Relaxed surfaces of Mg4P6N12O (I-43m)

Miller indices refer to the conventional cell with roughly a = 8.1 Å. A slab's termination, or an adsorbate's site, needn't be the most stable one. Unless it was free, the lattice is the bulk crystal's, which may come from another functional.

A (100) slab (12 Mg, 36 N, 3 O and 18 P atoms), relaxed in r2SCAN:
69
Lattice="8.0913 0 0 0 8.0913 0 0 0 26.457" pbc="T T F"
P 4.046 0 6.991
N 4.823 1.095 7.896
N 3.269 6.996 7.896
N 7.48 3.591 8.188
N 0.611 4.5 8.188
N 2.853 2.857 8.404
N 5.238 5.235 8.404
Mg 6.921 1.583 8.512
Mg 1.17 6.509 8.512
P 4.061 2.043 9.059
P 1.854 3.907 9.1
P 6.237 4.184 9.1
P 4.03 6.048 9.059
O 0 0 9.306
N 5.388 2.835 9.684
N 2.703 5.257 9.684
N 3.372 1.162 10.264
N 4.719 6.93 10.264
Mg 1.304 1.186 10.442
N 1.154 3.232 10.421
N 6.938 4.859 10.421
Mg 6.787 6.906 10.442
P 4.046 0 11.175
P 0 4.046 11.244
Mg 5.262 2.848 11.928
Mg 2.83 5.244 11.928
N 5.188 0.74 12.071
N 7.308 2.924 12.129
N 0.783 5.167 12.129
N 2.903 7.351 12.071
N 1.126 1.121 12.477
N 6.966 6.97 12.477
P 2.017 0 13.228
P 6.074 0 13.228
P 0 2.022 13.228
O 4.046 4.046 13.228
P 0 6.069 13.228
N 6.966 1.121 13.98
N 1.126 6.97 13.98
N 0.783 2.924 14.328
N 7.308 5.167 14.328
N 2.903 0.74 14.386
N 5.188 7.351 14.386
Mg 2.83 2.848 14.529
Mg 5.262 5.244 14.529
P 0 4.046 15.213
P 4.046 0 15.282
Mg 6.787 1.186 16.015
N 6.938 3.232 16.036
N 1.154 4.859 16.036
Mg 1.304 6.906 16.015
N 4.719 1.162 16.192
N 3.372 6.93 16.192
N 2.703 2.835 16.773
N 5.388 5.257 16.773
O 0 0 17.151
P 4.03 2.043 17.398
P 6.237 3.907 17.357
P 1.854 4.184 17.357
P 4.061 6.048 17.398
Mg 1.17 1.583 17.945
Mg 6.921 6.509 17.945
N 5.238 2.857 18.053
N 2.853 5.235 18.053
N 0.611 3.591 18.269
N 7.48 4.5 18.269
N 3.269 1.095 18.561
N 4.823 6.996 18.561
P 4.046 0 19.466

A (100) slab (12 Mg, 36 N, 3 O and 18 P atoms), relaxed in r2SCAN with the first 23 atoms held:
69
Lattice="8.0913 0 0 0 8.0913 0 0 0 25.6369" pbc="T T F"
Mg 5.248 2.843 11.206
Mg 2.843 5.248 11.206
N 5.17 0.764 11.284
N 7.328 2.921 11.284
N 0.764 5.17 11.284
N 2.921 7.328 11.284
N 1.125 1.125 11.645
N 6.967 6.967 11.645
P 2.023 0 12.408
P 6.068 0 12.408
P 0 2.023 12.408
O 4.046 4.046 12.408
P 0 6.068 12.408
N 6.967 1.125 13.172
N 1.125 6.967 13.172
N 2.921 0.764 13.533
N 0.764 2.921 13.533
N 7.328 5.17 13.533
N 5.17 7.328 13.533
Mg 2.843 2.843 13.611
Mg 5.248 5.248 13.611
P 4.046 0 14.431
P 0 4.046 14.431
N 4.511 0.562 7.333
N 7.529 3.58 7.333
N 0.562 4.511 7.333
N 3.58 7.529 7.333
Mg 6.746 1.345 7.646
N 2.806 2.806 7.564
N 5.286 5.286 7.564
Mg 1.345 6.746 7.646
P 3.961 1.888 8.187
P 1.888 3.961 8.187
P 6.203 4.131 8.187
P 4.131 6.203 8.187
O 0 0 8.49
N 5.401 2.691 8.568
N 2.691 5.401 8.568
N 3.336 1.222 9.576
Mg 1.27 1.27 9.58
N 1.222 3.336 9.576
N 6.869 4.756 9.576
Mg 6.821 6.821 9.58
N 4.756 6.869 9.576
P 4.046 0 10.377
P 0 4.046 10.377
Mg 6.834 1.258 15.185
Mg 1.258 6.834 15.185
N 4.796 1.115 15.346
N 6.977 3.295 15.346
N 1.115 4.796 15.346
N 3.295 6.977 15.346
N 2.848 2.848 15.77
N 5.243 5.243 15.77
O 0 0 16.298
P 4.077 2.015 16.512
P 6.077 4.015 16.512
P 2.015 4.077 16.512
P 4.015 6.077 16.512
Mg 1.345 1.345 17.061
Mg 6.747 6.747 17.061
N 5.209 2.882 17.22
N 2.882 5.209 17.22
N 3.293 1.089 17.64
N 1.089 3.293 17.64
N 7.002 4.798 17.64
N 4.798 7.002 17.64
P 4.046 0 18.611
P 0 4.046 18.611

A (110) slab (8 Mg, 24 N, 2 O and 12 P atoms), relaxed in r2SCAN with the first 20 atoms held:
46
Lattice="7.0073 0 0 -2.3358 6.6065 0 0 0 24.3325" pbc="T T F"
P 3.504 0 10.021
P -1.168 3.303 10.021
N 2.932 1.504 10.276
N 0.441 3.266 10.276
Mg 3.977 5.625 11.181
N 2.777 3.927 11.291
N 5.112 2.717 11.356
N 0.858 5.726 11.356
P 3.504 2.477 11.451
P 1.168 4.129 11.451
O 0 0 12.881
Mg 2.083 0 12.881
N 3.193 1.761 12.881
Mg -0.694 1.964 12.881
N 0.596 3.598 12.881
P 3.504 2.477 14.312
P 1.168 4.129 14.312
N 5.112 2.717 14.407
N 0.858 5.726 14.407
N 2.777 3.927 14.472
N 4.941 0.432 7.12
N -1.24 4.803 7.12
Mg 4.353 3.289 7.287
Mg 1.65 5.201 7.287
O 2.465 3.486 7.53
N 0.356 0.503 8.411
P 5.728 0.783 8.454
P -1.171 5.662 8.454
N 5.567 2.41 8.689
N 0.417 6.053 8.689
Mg 1.609 2.275 8.784
N 5.287 4.823 9.778
N 2.785 6.592 9.778
Mg 3.966 5.608 14.535
N 2.929 1.492 15.478
N 0.43 3.259 15.478
P 5.823 3.303 15.759
P 1.174 6.591 15.759
N 5.131 0.008 15.955
N -1.703 4.841 15.955
Mg 1.526 2.159 16.705
N 5.574 2.474 17.126
N 0.475 6.08 17.126
N 0.394 0.557 17.208
P 5.796 0.884 17.17
P -1.099 5.759 17.17

A (211) slab (16 Mg, 48 N, 4 O and 24 P atoms), relaxed in r2SCAN with the first 36 atoms held:
92
Lattice="7.0073 0 0 0 11.4429 0 0 0 27.5331" pbc="T T F"
N 5.529 1.525 11.381
P 3.504 4.291 11.436
P 3.504 7.152 11.436
N 5.529 9.917 11.381
N 5.112 4.196 11.676
N 5.112 7.247 11.676
N 0.441 3.116 12.225
N 0.441 8.327 12.225
O 2.336 0 12.262
Mg 4.419 0 12.262
P 5.839 2.861 12.262
P 5.839 8.582 12.262
N 0.596 5.721 12.557
N 2.777 4.131 12.886
N 2.777 7.312 12.886
P 1.168 4.291 13.088
P 1.168 7.152 13.088
N 5.268 2.606 13.767
N 5.268 8.837 13.767
N 5.529 0 14.024
Mg 1.641 0 14.226
Mg 3.977 4.021 14.583
Mg 3.977 7.422 14.583
P 5.839 1.43 14.74
N 0.858 4.196 14.685
N 0.858 7.247 14.685
P 5.839 10.013 14.74
N 0.441 1.525 14.979
N 0.441 9.917 14.979
N 2.777 2.606 15.528
N 2.777 8.837 15.528
P 1.168 2.861 15.566
O 4.672 5.721 15.566
Mg 6.755 5.721 15.566
P 1.168 8.582 15.566
N 2.932 0 15.86
N 0.416 8.614 7.143
N 0.928 11.295 7.395
Mg 3.865 11.154 7.934
P 1.063 9.734 8.014
N 3.075 4.142 8.063
Mg 6.095 7.48 8.065
N 2.697 9.534 8.138
N 3.817 6.945 8.182
P 1.275 0.994 8.383
N 2.785 1.439 8.38
Mg 4.871 5.048 8.409
Mg 2.064 5.737 8.749
N 5.07 2.69 8.897
P 3.431 2.915 8.942
P 3.604 8.35 8.878
N 5.096 9.045 8.862
O 6.698 5.834 8.989
N 5.271 0.073 9.29
N 0.417 1.656 9.524
N 0.47 9.912 9.586
P 5.775 1.535 9.759
P 5.878 10.083 9.804
N 2.962 8.298 10.414
N 2.957 3.042 10.524
N 3.188 5.707 10.709
Mg 6.331 5.738 10.958
Mg 1.643 1.72 11.341
Mg 1.668 9.699 11.253
N 5.12 1.616 16.177
N 5.105 9.836 16.202
P 3.522 1.43 16.368
P 3.497 10.038 16.375
N 0.584 3.118 17.068
N 0.601 8.298 17.065
N 0.924 5.696 17.364
Mg 3.878 5.613 17.547
N 3.25 1.472 17.935
Mg 6.296 1.645 17.919
Mg 6.409 9.794 17.908
N 3.186 9.938 18.023
P 1.186 4.244 18.093
P 1.126 7.148 18.091
N 2.792 7.236 18.311
N 2.772 4.089 18.389
O 0.134 0.018 18.481
P 3.663 8.518 18.538
Mg 1.936 0.333 19.022
P 3.336 2.674 19.029
N 5.128 8.39 19.034
N 4.998 2.955 19.146
N 5.25 5.703 19.17
P 5.846 4.262 19.339
N 0.368 4.017 19.478
N 0.459 7.35 19.51
P 5.928 7.137 19.959
N 2.626 1.977 20.264

A (411) slab (24 Mg, 72 N, 6 O and 36 P atoms), relaxed in r2SCAN with the first 54 atoms held:
138
Lattice="11.4429 0 0 -5.7214 12.137 0 0 0 25.7629" pbc="T T F"
Mg 0 6.087 10.768
N 5.721 0.104 10.858
N 4.131 7.837 10.921
N 7.312 7.837 10.921
Mg 1.701 1.749 10.974
Mg 9.742 1.749 10.974
P 2.861 4.72 11.155
P 8.582 4.72 11.155
P 4.291 0 11.631
P 7.152 0 11.631
N 3.116 3.162 11.556
N 8.327 3.162 11.556
N 5.721 3.103 11.918
Mg 0 9.294 11.902
O 0 1.349 12.108
N -4.196 10.173 12.13
N 4.196 10.173 12.13
N -1.525 10.654 12.3
N 1.525 10.654 12.3
N -2.606 5.679 12.447
N 2.606 5.679 12.447
P 4.291 2.697 12.585
P 7.152 2.697 12.585
Mg 5.721 11.481 12.675
N 4.131 1.094 12.828
N 7.312 1.094 12.828
N 0 5.498 12.765
Mg 4.021 7.144 12.881
Mg 7.422 7.144 12.881
P -2.861 10.114 13.062
P 2.861 10.114 13.062
P -1.43 5.394 13.539
P 1.43 5.394 13.539
N -2.606 8.556 13.464
N 2.606 8.556 13.464
Mg 0 2.551 13.809
N 0 8.497 13.825
N 4.196 3.43 14.037
N 7.247 3.43 14.037
O 5.721 6.743 14.015
N -1.525 3.911 14.207
N 1.525 3.911 14.207
N -3.116 11.074 14.354
N 3.116 11.074 14.354
P -1.43 8.091 14.492
P 1.43 8.091 14.492
Mg 5.721 4.738 14.582
N -1.59 6.488 14.735
N 1.59 6.488 14.735
N 5.721 10.892 14.672
Mg 4.021 0.401 14.789
Mg 7.422 0.401 14.789
P 2.861 3.371 14.969
P 8.582 3.371 14.969
P 3.001 6.092 7.275
P -2.533 6.247 7.393
N 2.489 4.64 7.609
P 10.099 1.373 7.719
N 8.849 4.621 7.723
P 1.364 1.409 7.78
N 0.005 4.466 8.101
Mg 7.679 3.024 8.167
N -1.477 11.23 8.346
N 4.021 12.042 8.264
N -4.104 12.052 8.347
Mg 5.687 10.841 8.377
N 1.439 11.084 8.375
N -3.232 7.114 8.502
N 3.057 7.081 8.596
O 6.041 2.418 8.713
P -1.394 4.12 8.73
P 1.433 4.118 8.733
Mg 5.737 0.414 8.758
N 9.694 2.473 8.91
N 5.686 6.821 8.935
N 1.601 2.476 8.977
Mg 1.716 8.82 9.041
Mg -1.389 9.233 9.014
P -2.756 11.442 9.21
P 2.72 11.381 9.207
N -3.182 9.907 9.629
N 3.282 9.906 9.608
P 4.266 6.766 9.691
P 7.083 6.751 9.704
Mg 5.608 3.824 10.014
O 0.041 8.25 10.103
N 5.749 9.877 10.077
N -1.515 4.767 10.221
N 1.525 4.783 10.218
N 7.27 5.241 10.334
N 4.156 5.269 10.355
N 3.08 0.274 10.548
N 8.354 0.256 10.523
P -4.264 9.435 10.694
P 4.324 9.428 10.706
N 8.975 1.829 15.331
N 2.698 1.82 15.355
P -4.265 10.761 15.477
P 4.286 10.837 15.474
Mg 5.652 8.14 15.619
O 5.662 0.04 15.858
N 0.175 1.848 15.878
N 1.473 8.736 15.957
N -1.492 8.807 15.991
N -4.172 9.256 16.079
N 3.059 4.435 16.206
N 4.098 9.385 16.206
N 8.157 4.198 16.316
P 1.597 1.252 16.402
P 10.116 1.412 16.468
Mg 0.149 10.19 16.526
N 4.158 11.962 16.611
Mg -1.735 5.695 16.665
Mg 1.55 5.991 16.715
N -3.984 11.851 16.658
N 5.505 3.727 16.782
P -2.82 8.857 17.019
P 2.652 9.209 16.992
Mg 5.365 1.446 17.262
P 4.043 4.036 17.416
O -0.035 5.181 17.383
N -3.169 7.139 17.362
P 7.081 3.591 17.478
N 5.616 7.048 17.53
N 2.918 7.594 17.736
N 2.082 2.315 17.751
Mg 0.094 3.353 17.811
P 7.048 6.309 17.84
N 1.996 10.408 17.786
N 10.023 2.002 17.943
N 3.39 2.453 17.87
N 7.152 2.091 17.97
P 4.13 6.66 18.009
Mg 8.443 0.298 18.097
N 7.136 4.914 18.522
N 3.859 5.204 18.539
N -1.001 12.08 19.007
N -1.399 11.581 19.894

A (321) slab (20 Mg, 60 N, 5 O and 30 P atoms), relaxed in r2SCAN with the first 44 atoms held:
115
Lattice="7.0073 0 0 -2.3358 17.4793 0 0 0 25.5653" pbc="T T F"
N 2.932 0.903 10.74
N 3.193 13.651 10.765
N 0.441 7.684 11.148
N 5.268 9.308 11.126
N 5.112 11.93 11.292
N 3.193 16.647 11.341
Mg -0.694 16.838 11.275
P 5.839 7.803 11.377
P 3.504 12.173 11.377
N 3.193 3.413 11.485
Mg 6.313 3.374 11.684
N 2.932 6.02 11.725
N 0.441 10.808 11.749
P 3.504 1.873 11.918
P -1.168 10.612 11.918
O 0 14.982 11.918
Mg 2.083 14.982 11.918
N 5.112 1.734 12.135
P 5.839 0.312 12.458
N 0.441 0.57 12.47
P 3.504 4.682 12.458
N 5.112 4.73 12.712
Mg 1.641 7.255 12.794
N 5.529 7.408 12.927
N 2.932 12.139 12.903
N 2.777 1.442 13.311
N 0.596 3.066 13.288
Mg 1.641 10.595 13.437
P 1.168 1.561 13.54
N 0.441 5.687 13.455
P 5.839 5.93 13.54
N 5.529 10.404 13.504
N 3.193 14.649 13.647
Mg -0.694 14.611 13.846
N 2.777 4.565 13.912
N 2.932 17.257 13.887
P 1.168 4.37 14.08
O 2.336 8.74 14.08
Mg 4.419 8.74 14.08
P 3.504 13.109 14.08
N 5.112 12.971 14.298
P -1.168 11.549 14.621
N 0.441 11.806 14.632
P 3.504 15.919 14.621
N -1.491 16.036 7.104
N 0.333 1.331 7.531
Mg 1.705 16.28 7.698
N 0.48 14.308 7.762
P -1.078 14.788 7.878
P 0.993 0.07 8.092
N 2.789 13.024 8.129
N 2.628 0.023 8.276
P 1.263 13.077 8.44
Mg 5.905 2.348 8.562
N 3.665 2.546 8.626
N 0.263 7.005 8.578
N -1.839 13.895 8.95
N 5.031 0.451 8.996
N 2.954 15.464 8.999
N 3.597 5.245 9.125
P 3.512 1.092 9.2
Mg 5.996 5.486 9.158
P 3.533 14.003 9.211
N 0.945 9.573 9.293
Mg 2.229 3.747 9.484
N 0.546 12.205 9.511
P 1.005 7.938 9.604
N -1.892 16.964 9.578
O -0.161 3.747 9.734
N 2.643 7.695 9.693
Mg 3.748 9.346 9.81
P 3.527 16.813 9.778
P 3.506 6.388 10.215
N 5.058 6.913 10.306
P 1.167 10.773 10.272
N 2.769 10.978 10.546
Mg -0.712 13.463 10.755
N -1.887 15.971 14.843
Mg 3.921 0.987 15.013
N 0.899 1.144 15.081
N 5.261 5.922 15.063
Mg 4.027 4.25 15.546
N 2.765 12.656 15.469
N 0.582 14.345 15.491
N 0.842 4.089 15.682
P 1.161 12.856 15.668
O 4.78 2.521 15.82
N 5.582 8.409 15.832
P -1.285 17.168 15.834
N 0.353 16.943 15.948
Mg 1.613 8.311 15.993
N 5.274 11.012 16.046
N 2.759 15.854 16.032
Mg 6.65 2.363 16.07
P 5.896 6.849 16.244
N 0.491 6.675 16.421
P 1.202 15.619 16.443
P -1.208 9.683 16.833
P 1.082 5.185 16.88
N 2.758 5.418 16.937
N 0.463 9.71 17.055
Mg 4.04 12.321 17.151
N -2.084 17.261 17.209
N 0.842 12.404 17.254
P 3.602 6.638 17.459
P 1.332 10.923 17.523
N 5.134 6.37 17.605
N 2.967 8.065 17.607
Mg 3.792 15.564 17.752
N 2.796 10.724 17.989
O 4.779 13.895 17.963
Mg -0.339 14.027 18.018
N 1.234 15.281 17.98
N 5.152 9.628 18.272
P 3.615 9.318 18.689

A (111) slab (20 Mg, 60 N, 5 O and 30 P atoms), relaxed in r2SCAN with the first 46 atoms held:
115
Lattice="11.4429 0 0 5.7214 9.9098 0 0 0 26.2514" pbc="T T F"
P 4.291 0.826 10.916
P 7.152 0.826 10.916
P 2.861 3.303 10.916
P 8.582 3.303 10.916
P 4.291 5.781 10.916
P 7.152 5.781 10.916
Mg 11.443 1.964 11.39
Mg 7.422 8.928 11.39
Mg 15.463 8.928 11.39
Mg 11.443 6.607 11.832
O 0 0 12.084
N 4.131 0.624 12.525
N 7.312 0.624 12.525
N 2.606 3.266 12.525
N 8.837 3.266 12.525
N 4.196 6.02 12.525
N 7.247 6.02 12.525
N 11.443 3.598 12.68
N 8.837 8.111 12.68
N 14.048 8.111 12.68
N 9.917 5.726 12.942
N 12.968 5.726 12.942
N 11.443 8.368 12.942
P 10.013 4.129 13.252
P 12.873 4.129 13.252
P 8.582 6.607 13.252
P 14.304 6.607 13.252
P 10.013 9.084 13.252
P 12.873 9.084 13.252
Mg 4.021 2.321 13.726
Mg 7.422 2.321 13.726
Mg 5.721 5.267 13.726
Mg 0 0 14.167
O 5.721 3.303 14.42
N 9.852 3.927 14.861
N 13.033 3.927 14.861
N 8.327 6.569 14.861
N 14.559 6.569 14.861
N 9.917 9.324 14.861
N 12.968 9.324 14.861
N 2.606 1.504 15.016
N 8.837 1.504 15.016
N 5.721 6.901 15.016
N 11.443 1.761 15.278
N 7.247 9.029 15.278
N 15.639 9.029 15.278
Mg 0.46 0.266 7.474
N 8.376 6.452 7.75
N 9.774 4.028 7.752
N 13.307 4.005 7.849
N 10.123 9.526 7.85
N 2.237 1.292 7.974
N 8.829 1.476 7.964
N 5.693 6.91 7.963
N 11.392 2.175 8.071
N 7.581 8.779 8.071
N 14.225 7.492 8.165
N 13.6 8.574 8.166
P 9.876 2.642 8.494
P 12.927 2.647 8.515
P 7.226 7.233 8.494
P 8.757 9.873 8.515
N 16.081 9.285 8.603
P 8.903 0.104 8.698
P 4.542 7.659 8.697
Mg 9.798 5.658 8.942
Mg 13.128 5.632 8.984
Mg 11.44 8.554 8.981
Mg 5.73 3.309 9.699
O 11.478 6.628 9.738
N 9.867 2.66 10.174
N 12.991 2.689 10.193
N 7.239 7.215 10.172
N 15.605 7.247 10.217
N 8.824 9.907 10.193
N 14.079 9.892 10.218
N 5.74 0.284 10.345
N 3.118 4.828 10.341
N 8.321 4.803 10.348
N 4.213 2.432 10.635
N 7.238 2.418 10.641
N 5.714 5.061 10.637
P 10.018 2.474 15.528
P 8.572 9.899 15.531
P 1.448 2.507 15.593
P 4.281 7.41 15.598
P 7.152 7.403 15.594
P 14.297 9.902 15.583
Mg 9.818 5.697 16.04
Mg 11.483 8.461 16.016
Mg 13.168 5.631 16.093
O 11.487 6.58 16.338
Mg 5.556 3.49 16.516
N 12.968 2.716 17.204
N 9.868 2.759 17.179
N 15.524 7.224 17.196
N 7.358 7.267 17.196
N 8.874 9.873 17.185
N 14.067 9.902 17.204
N 3.158 4.77 17.397
N 5.768 0.178 17.521
P 4.384 0.898 17.55
P 8.428 3.376 17.492
N 7.176 2.447 17.55
N 8.398 4.924 17.569
N 5.752 5.156 17.624
N 4.204 2.42 17.74
Mg 11.422 1.806 18.041
P 7.251 0.801 18.139
P 4.278 5.817 18.114
Mg 7.244 9.031 18.054
Mg 15.584 8.964 18.124
P 2.755 3.352 18.169
P 7.109 5.932 18.193
O 11.416 0.023 18.614

A (110) slab (16 Mg, 48 N, 4 O and 24 P atoms), relaxed in r2SCAN:
92
Lattice="7.0073 0 0 -2.3358 13.2131 0 0 0 25.7629" pbc="T T F"
N 3.707 8.367 7.059
N 0.305 6.455 7.181
Mg -0.968 8.115 7.175
Mg 2.024 9.533 7.425
O 0.123 9.678 7.509
P 1.053 5.86 8.448
N 2.685 6.159 8.366
P 3.597 7.542 8.401
P 3.395 12.411 8.433
N 0.991 4.237 8.616
N 3.168 10.791 8.638
N -1.913 12.588 8.555
N 2.81 0.533 8.679
N 5.132 7.061 8.718
Mg -0.642 10.834 8.824
P 1.271 0.641 8.899
Mg 3.75 4.596 9.054
N 0.568 1.83 9.649
N 2.954 8.406 9.675
N 2.829 13.198 9.807
P 1.175 3.374 9.927
N 0.469 6.551 9.856
P 3.514 9.918 9.981
P 1.227 13.194 10.03
P -1.133 6.576 10.069
N 2.772 3.33 10.276
N 5.23 5.089 10.332
N 5.116 9.972 10.269
N 0.593 11.714 10.293
Mg 1.678 7.607 11.149
Mg 6.298 1.006 11.196
N 3.181 0.875 11.348
N 5.096 2.656 11.322
N 0.432 3.831 11.311
N 0.437 9.277 11.292
N 2.778 10.471 11.332
N 5.501 7.5 11.36
P -1.175 9.094 11.447
P 1.172 10.719 11.445
P 3.488 2.469 11.458
P 5.841 4.091 11.454
O 0.012 0.017 12.881
N 2.903 3.005 12.881
Mg 1.587 4.642 12.881
N 5.586 4.824 12.881
O 2.352 6.592 12.881
Mg 4.427 6.58 12.881
N 5.273 9.637 12.881
Mg 3.953 11.237 12.881
N 0.893 11.438 12.881
Mg -0.235 13.174 12.881
P 3.488 2.469 14.305
P 5.841 4.091 14.309
P -1.175 9.094 14.316
P 1.172 10.719 14.318
N 3.181 0.875 14.415
N 5.096 2.656 14.441
N 5.501 7.5 14.403
N 2.778 10.471 14.431
N 0.432 3.831 14.452
N 0.437 9.277 14.471
Mg 6.298 1.006 14.567
Mg 1.678 7.607 14.614
N 5.23 5.089 15.431
N 2.772 3.33 15.487
N 5.116 9.972 15.494
N 0.593 11.714 15.47
P -1.133 6.576 15.694
P 1.227 13.194 15.733
P 1.175 3.374 15.836
P 3.514 9.918 15.782
N 0.469 6.551 15.907
N 2.829 13.198 15.956
N 0.568 1.83 16.114
N 2.954 8.406 16.088
Mg 3.75 4.596 16.708
P 1.271 0.641 16.864
Mg -0.642 10.834 16.938
N 5.132 7.061 17.045
N 2.81 0.533 17.084
N 0.991 4.237 17.147
N 3.168 10.791 17.124
N -1.913 12.588 17.208
P 1.053 5.86 17.315
P 3.395 12.411 17.33
N 2.685 6.159 17.397
P 3.597 7.542 17.362
Mg 2.024 9.533 18.338
O 0.123 9.678 18.254
N 0.305 6.455 18.582
Mg -0.968 8.115 18.588
N 3.707 8.367 18.704
